Relaxed structures from a DFT study of SiBrI adsorbed on Si-terminated NbSi2(10-12)

They can include metastable forms and reference structures, such as a clean host or a free molecule. Learned potentials proposed many of the starting structures, and made any amorphous part.

A slab (BrINb27Si61), relaxed in rev-vdW-DF2 with the first 45 atoms held:
90
Lattice="14.3393 0 0 -4.658 10.7008 0 0 0 25" pbc="T T F"
Si 10.837 1.617 6
Si 6.56 2.243 6.037
Si -0.275 5.184 6
Si 9.787 5.81 6.037
Si 2.952 8.751 6
Si -1.325 9.377 6.037
Si 13.782 0.504 6.487
Si 2.67 4.071 6.487
Si 5.897 7.638 6.487
Nb 8.364 0.541 6.881
Si 4.105 1.081 6.863
Nb 11.592 4.108 6.881
Si 7.332 4.648 6.863
Nb 0.479 7.674 6.881
Si 10.559 8.215 6.863
Nb 0.284 2.986 7.313
Nb 3.511 6.553 7.313
Nb 6.738 10.12 7.313
Nb 1.702 0.082 7.744
Nb 4.929 3.648 7.744
Nb 8.156 7.215 7.744
Si 9.119 3.031 7.763
Si -1.993 6.598 7.763
Si 1.234 10.165 7.763
Si 12.238 1.901 8.138
Si 1.126 5.468 8.138
Si 4.353 9.035 8.138
Si 6.803 2.023 8.588
Si 2.526 2.649 8.626
Si 10.03 5.59 8.588
Si 5.753 6.216 8.626
Si -1.082 9.157 8.588
Si 8.981 9.783 8.626
Si 9.748 0.911 9.076
Si -1.364 4.478 9.076
Si 1.863 8.045 9.076
Nb 4.331 0.947 9.47
Si 0.071 1.487 9.451
Nb 7.558 4.514 9.47
Si 3.298 5.054 9.451
Nb 10.785 8.081 9.47
Si 6.525 8.621 9.451
Nb 10.589 3.393 9.901
Nb -0.523 6.96 9.901
Nb 2.704 10.526 9.901
Nb 12.005 0.497 10.311
Si 5.086 3.424 10.322
Nb 0.896 4.054 10.31
Si 8.291 6.99 10.312
Nb 4.117 7.626 10.303
Si -2.791 10.554 10.319
Si 8.215 2.308 10.714
Si 11.451 5.856 10.742
Si 0.334 9.444 10.712
Si 12.837 3.068 11.167
Si 5.954 6 11.235
Si 1.728 6.629 11.173
Si 9.175 9.566 11.214
Si 4.948 10.195 11.18
Si 2.732 2.431 11.251
Si 5.701 1.333 11.718
Si 8.943 4.921 11.704
Si -2.173 8.448 11.733
Nb 0.316 1.384 12.033
Nb 3.542 4.947 12.035
Nb 6.759 8.514 12.026
Si 10.498 1.851 12.207
Si -0.639 5.451 12.2
Si 2.583 9.023 12.205
Nb 3.356 0.203 12.413
Nb 6.578 3.788 12.423
Nb 9.798 7.366 12.417
Nb 7.958 0.847 12.856
Si 1.176 3.798 12.947
Nb 11.201 4.433 12.916
Si 4.392 7.339 12.943
Nb 0.104 8.026 12.857
Si 12.303 0.174 12.961
Si 4.184 2.641 13.222
Si 7.398 6.227 13.226
Si -3.712 9.812 13.172
Si 12.845 2.57 13.538
Si 8.892 3.187 13.473
Si 1.716 6.172 13.567
Si -2.099 6.854 13.649
Si 4.894 9.69 13.576
Si 1.036 10.417 13.6
Si 10.214 7.23 14.896
I 10.41 4.737 15.803
Br 9.981 8.466 16.769

A slab (BrINb27Si61), relaxed in rev-vdW-DF2 with the first 45 atoms held:
90
Lattice="14.3393 0 0 -4.658 10.7008 0 0 0 25" pbc="T T F"
Si 10.837 1.617 6
Si 6.56 2.243 6.037
Si -0.275 5.184 6
Si 9.787 5.81 6.037
Si 2.952 8.751 6
Si -1.325 9.377 6.037
Si 13.782 0.504 6.487
Si 2.67 4.071 6.487
Si 5.897 7.638 6.487
Nb 8.364 0.541 6.881
Si 4.105 1.081 6.863
Nb 11.592 4.108 6.881
Si 7.332 4.648 6.863
Nb 0.479 7.674 6.881
Si 10.559 8.215 6.863
Nb 0.284 2.986 7.313
Nb 3.511 6.553 7.313
Nb 6.738 10.12 7.313
Nb 1.702 0.082 7.744
Nb 4.929 3.648 7.744
Nb 8.156 7.215 7.744
Si 9.119 3.031 7.763
Si -1.993 6.598 7.763
Si 1.234 10.165 7.763
Si 12.238 1.901 8.138
Si 1.126 5.468 8.138
Si 4.353 9.035 8.138
Si 6.803 2.023 8.588
Si 2.526 2.649 8.626
Si 10.03 5.59 8.588
Si 5.753 6.216 8.626
Si -1.082 9.157 8.588
Si 8.981 9.783 8.626
Si 9.748 0.911 9.076
Si -1.364 4.478 9.076
Si 1.863 8.045 9.076
Nb 4.331 0.947 9.47
Si 0.071 1.487 9.451
Nb 7.558 4.514 9.47
Si 3.298 5.054 9.451
Nb 10.785 8.081 9.47
Si 6.525 8.621 9.451
Nb 10.589 3.393 9.901
Nb -0.523 6.96 9.901
Nb 2.704 10.526 9.901
Nb 11.995 0.485 10.295
Si 5.095 3.424 10.319
Nb 0.896 4.051 10.331
Si 8.307 6.991 10.321
Nb 4.118 7.623 10.306
Si -2.809 10.569 10.329
Si 8.218 2.305 10.709
Si 11.452 5.865 10.715
Si 0.357 9.422 10.699
Si 2.75 2.417 11.172
Si 12.828 3.066 11.184
Si 1.72 6.617 11.156
Si 4.951 10.189 11.173
Si 5.953 5.993 11.251
Si 9.201 9.595 11.265
Si 5.74 1.306 11.696
Si 8.93 4.898 11.707
Si -2.163 8.478 11.713
Nb 0.287 1.394 12.048
Nb 3.53 4.93 12.041
Nb 6.77 8.508 12.035
Si 10.452 1.889 12.195
Si -0.642 5.456 12.241
Si 2.574 9.017 12.195
Nb 3.396 0.21 12.392
Nb 6.585 3.765 12.411
Nb 9.778 7.359 12.422
Nb 11.175 4.403 12.845
Si 12.235 0.199 12.932
Nb 7.968 0.87 12.861
Si 4.389 7.352 12.942
Nb 0.101 8.022 12.892
Si 1.174 3.826 12.97
Si 4.203 2.645 13.151
Si 7.421 6.192 13.209
Si -3.688 9.772 13.311
Si 1.78 6.215 13.549
Si -2.283 6.74 13.532
Si 12.735 2.522 13.591
Si 8.909 3.278 13.594
Si 4.921 9.718 13.572
Si 1.074 10.431 13.61
Si 1.825 1.231 14.092
I -1.113 7.778 15.585
Br 1.6 1.696 16.277

A slab (BrINb27Si61), relaxed in rev-vdW-DF2 with the first 45 atoms held:
90
Lattice="14.3393 0 0 -4.658 10.7008 0 0 0 25" pbc="T T F"
Si 10.837 1.617 6
Si 6.56 2.243 6.037
Si -0.275 5.184 6
Si 9.787 5.81 6.037
Si 2.952 8.751 6
Si -1.325 9.377 6.037
Si 13.782 0.504 6.487
Si 2.67 4.071 6.487
Si 5.897 7.638 6.487
Nb 8.364 0.541 6.881
Si 4.105 1.081 6.863
Nb 11.592 4.108 6.881
Si 7.332 4.648 6.863
Nb 0.479 7.674 6.881
Si 10.559 8.215 6.863
Nb 0.284 2.986 7.313
Nb 3.511 6.553 7.313
Nb 6.738 10.12 7.313
Nb 1.702 0.082 7.744
Nb 4.929 3.648 7.744
Nb 8.156 7.215 7.744
Si 9.119 3.031 7.763
Si -1.993 6.598 7.763
Si 1.234 10.165 7.763
Si 12.238 1.901 8.138
Si 1.126 5.468 8.138
Si 4.353 9.035 8.138
Si 6.803 2.023 8.588
Si 2.526 2.649 8.626
Si 10.03 5.59 8.588
Si 5.753 6.216 8.626
Si -1.082 9.157 8.588
Si 8.981 9.783 8.626
Si 9.748 0.911 9.076
Si -1.364 4.478 9.076
Si 1.863 8.045 9.076
Nb 4.331 0.947 9.47
Si 0.071 1.487 9.451
Nb 7.558 4.514 9.47
Si 3.298 5.054 9.451
Nb 10.785 8.081 9.47
Si 6.525 8.621 9.451
Nb 10.589 3.393 9.901
Nb -0.523 6.96 9.901
Nb 2.704 10.526 9.901
Nb 12.007 0.489 10.312
Si 5.065 3.422 10.314
Nb 0.891 4.061 10.303
Si 8.319 6.99 10.32
Nb 4.119 7.633 10.312
Si -2.798 10.559 10.322
Si 8.222 2.286 10.746
Si 11.447 5.878 10.709
Si 0.329 9.443 10.711
Si 2.727 2.434 11.24
Si 12.84 3.063 11.171
Si 5.949 5.998 11.216
Si 1.722 6.63 11.179
Si 4.948 10.208 11.178
Si 9.186 9.566 11.251
Si 5.714 1.347 11.705
Si 8.94 4.888 11.723
Si -2.184 8.467 11.715
Nb 0.315 1.382 12.035
Nb 3.532 4.947 12.028
Nb 6.768 8.522 12.034
Si 10.475 1.885 12.206
Si -0.64 5.458 12.205
Si 2.61 8.992 12.204
Nb 3.355 0.218 12.421
Nb 6.575 3.796 12.422
Nb 9.811 7.339 12.414
Nb 7.965 0.872 12.937
Si 1.164 3.778 12.941
Nb 11.221 4.466 12.853
Nb 0.074 7.988 12.855
Si 12.289 0.233 12.951
Si 4.418 7.311 12.96
Si 4.187 2.655 13.228
Si 7.4 6.244 13.175
Si -3.702 9.775 13.222
Si 1.007 10.326 13.485
Si 12.834 2.613 13.566
Si 9.029 3.308 13.629
Si 1.674 6.135 13.575
Si -2.189 6.854 13.598
Si 4.953 9.706 13.553
Si 6.99 3.53 14.896
Br 7.294 1.291 15.703
I 6.732 4.89 16.954

A slab (BrINb27Si61), relaxed in rev-vdW-DF2 with the first 45 atoms held:
90
Lattice="14.3393 0 0 -4.658 10.7008 0 0 0 25" pbc="T T F"
Si 10.837 1.617 6
Si 6.56 2.243 6.037
Si -0.275 5.184 6
Si 9.787 5.81 6.037
Si 2.952 8.751 6
Si -1.325 9.377 6.037
Si 13.782 0.504 6.487
Si 2.67 4.071 6.487
Si 5.897 7.638 6.487
Nb 8.364 0.541 6.881
Si 4.105 1.081 6.863
Nb 11.592 4.108 6.881
Si 7.332 4.648 6.863
Nb 0.479 7.674 6.881
Si 10.559 8.215 6.863
Nb 0.284 2.986 7.313
Nb 3.511 6.553 7.313
Nb 6.738 10.12 7.313
Nb 1.702 0.082 7.744
Nb 4.929 3.648 7.744
Nb 8.156 7.215 7.744
Si 9.119 3.031 7.763
Si -1.993 6.598 7.763
Si 1.234 10.165 7.763
Si 12.238 1.901 8.138
Si 1.126 5.468 8.138
Si 4.353 9.035 8.138
Si 6.803 2.023 8.588
Si 2.526 2.649 8.626
Si 10.03 5.59 8.588
Si 5.753 6.216 8.626
Si -1.082 9.157 8.588
Si 8.981 9.783 8.626
Si 9.748 0.911 9.076
Si -1.364 4.478 9.076
Si 1.863 8.045 9.076
Nb 4.331 0.947 9.47
Si 0.071 1.487 9.451
Nb 7.558 4.514 9.47
Si 3.298 5.054 9.451
Nb 10.785 8.081 9.47
Si 6.525 8.621 9.451
Nb 10.589 3.393 9.901
Nb -0.523 6.96 9.901
Nb 2.704 10.526 9.901
Nb 11.995 0.5 10.308
Si 5.081 3.423 10.324
Nb 0.897 4.059 10.319
Si 8.304 6.983 10.322
Nb 4.121 7.624 10.307
Si -2.774 10.567 10.347
Si 8.212 2.307 10.712
Si 11.44 5.862 10.71
Si 0.325 9.458 10.73
Si 12.827 3.078 11.19
Si 1.733 6.627 11.159
Si 9.146 9.542 11.174
Si 4.95 10.199 11.174
Si 2.726 2.41 11.251
Si 5.953 5.997 11.263
Si 5.697 1.326 11.709
Si 8.932 4.895 11.717
Si -2.16 8.458 11.721
Nb 0.282 1.384 12.023
Nb 3.537 4.939 12.034
Nb 6.762 8.516 12.034
Si 10.455 1.894 12.206
Si -0.671 5.466 12.207
Si 2.579 9.022 12.181
Nb 6.583 3.772 12.414
Nb 9.801 7.35 12.415
Nb 3.336 0.211 12.52
Si 12.267 0.204 12.948
Nb 7.958 0.874 12.865
Nb 11.188 4.445 12.87
Si 4.379 7.366 12.942
Nb 0.121 8 12.871
Si 1.134 3.732 12.971
Si -3.818 9.805 13.14
Si 4.197 2.672 13.2
Si 7.432 6.206 13.214
Si 1.636 6.046 13.528
Si 12.748 2.551 13.583
Si 8.912 3.285 13.598
Si -2.272 6.836 13.603
Si 4.942 9.742 13.571
Si 1.076 10.432 13.603
Si -0.706 8.24 15.202
I -1.901 10.498 15.625
Br -0.837 7.118 17.142

A slab (BrINb27Si61), relaxed in rev-vdW-DF2 with the first 45 atoms held:
90
Lattice="14.3393 0 0 -4.658 10.7008 0 0 0 25" pbc="T T F"
Si 10.837 1.617 6
Si 6.56 2.243 6.037
Si -0.275 5.184 6
Si 9.787 5.81 6.037
Si 2.952 8.751 6
Si -1.325 9.377 6.037
Si 13.782 0.504 6.487
Si 2.67 4.071 6.487
Si 5.897 7.638 6.487
Nb 8.364 0.541 6.881
Si 4.105 1.081 6.863
Nb 11.592 4.108 6.881
Si 7.332 4.648 6.863
Nb 0.479 7.674 6.881
Si 10.559 8.215 6.863
Nb 0.284 2.986 7.313
Nb 3.511 6.553 7.313
Nb 6.738 10.12 7.313
Nb 1.702 0.082 7.744
Nb 4.929 3.648 7.744
Nb 8.156 7.215 7.744
Si 9.119 3.031 7.763
Si -1.993 6.598 7.763
Si 1.234 10.165 7.763
Si 12.238 1.901 8.138
Si 1.126 5.468 8.138
Si 4.353 9.035 8.138
Si 6.803 2.023 8.588
Si 2.526 2.649 8.626
Si 10.03 5.59 8.588
Si 5.753 6.216 8.626
Si -1.082 9.157 8.588
Si 8.981 9.783 8.626
Si 9.748 0.911 9.076
Si -1.364 4.478 9.076
Si 1.863 8.045 9.076
Nb 4.331 0.947 9.47
Si 0.071 1.487 9.451
Nb 7.558 4.514 9.47
Si 3.298 5.054 9.451
Nb 10.785 8.081 9.47
Si 6.525 8.621 9.451
Nb 10.589 3.393 9.901
Nb -0.523 6.96 9.901
Nb 2.704 10.526 9.901
Nb 12.005 0.495 10.311
Si 5.093 3.438 10.318
Nb 0.901 4.055 10.301
Si 8.311 6.996 10.324
Nb 4.121 7.623 10.304
Si -2.806 10.562 10.332
Si 8.219 2.3 10.713
Si 11.447 5.869 10.71
Si 0.346 9.437 10.712
Si 12.829 3.068 11.178
Si 1.717 6.63 11.178
Si 9.177 9.561 11.241
Si 4.95 10.204 11.181
Si 2.74 2.419 11.288
Si 5.954 6 11.256
Si 8.937 4.9 11.71
Si -2.178 8.455 11.703
Si 5.665 1.34 11.775
Nb 0.3 1.39 12.033
Nb 3.526 4.964 12.034
Nb 6.764 8.522 12.038
Si 10.467 1.897 12.218
Si -0.659 5.459 12.202
Si 2.608 9.011 12.186
Nb 6.594 3.774 12.406
Nb 9.815 7.342 12.414
Nb 3.357 0.169 12.452
Nb 7.958 0.884 12.865
Si 1.136 3.798 12.936
Nb 11.194 4.458 12.867
Si 4.394 7.361 12.944
Nb 0.081 8.003 12.862
Si 12.274 0.238 12.951
Si 7.422 6.206 13.213
Si -3.709 9.774 13.216
Si 4.196 2.776 13.277
Si 12.827 2.62 13.58
Si 8.923 3.293 13.593
Si 1.691 6.159 13.583
Si -2.186 6.856 13.607
Si 4.93 9.743 13.581
Si 1.074 10.339 13.596
Si 3.315 1.138 14.852
Br 1.581 1.972 16.078
I 5.114 0.919 16.606
